Relaxed surfaces of FeSi2 (P4/mmm)

Miller indices refer to the conventional cell with roughly a = 2.7 Å, c = 5.1 Å. A slab's termination, or an adsorbate's site, needn't be the most stable one. Unless it was free, the lattice is the bulk crystal's, which may come from another functional.

A (101) slab (6 Fe and 12 Si atoms), relaxed in RPBE with the first 10 atoms held:
18
Lattice="5.4362 0 0 0 5.837 0 0 0 20.0449" pbc="T T F"
Si 1.359 0.609 5.936
Si 4.077 0.609 5.936
Fe 0 4.715 6.461
Fe 2.718 4.715 6.461
Si 1.359 2.845 6.766
Si 4.077 2.845 6.766
Si 1.359 5.165 8.288
Si 4.077 5.165 8.288
Fe 0 3.306 8.772
Fe 2.718 3.306 8.772
Si 1.359 1.446 9.258
Si 4.077 1.446 9.258
Si 1.359 3.766 10.778
Si 4.077 3.766 10.778
Fe 0 1.893 11.079
Fe 2.718 1.893 11.079
Si 1.359 0.165 11.612
Si 4.077 0.165 11.612
